Relaxed point defects in Eu2Si (Pnma)

Each is one defect in a periodic cell, named by the atoms that it adds and removes. Nearby atoms may have rearranged, and its site needn't be the most stable one. Unless it was free, the lattice is the bulk crystal's, which may come from another functional.

One interstitial N atom (Eu8NSi4, net moment 55 μB), relaxed in r2SCAN with the lattice free:
13
Lattice="0 -4.9957 0 -7.2986 0 -0.0144 -0.0173 0 -9.3836" pbc="T T T"
Eu -4.896 -1.22 -8.769
Si -1.821 -1.22 -8.508
Eu -7.246 -3.718 -7.606
Eu -3.401 -3.718 -6.574
Si -5.383 -1.22 -5.774
Eu -1.221 -1.22 -5.459
N -1.163 -3.718 -5.449
Eu -6.239 -3.718 -4.183
Si -1.967 -3.718 -3.818
Eu -3.922 -1.22 -3.038
Eu -0.159 -1.22 -1.754
Si -5.561 -3.718 -1.118
Eu -2.418 -3.718 -0.91
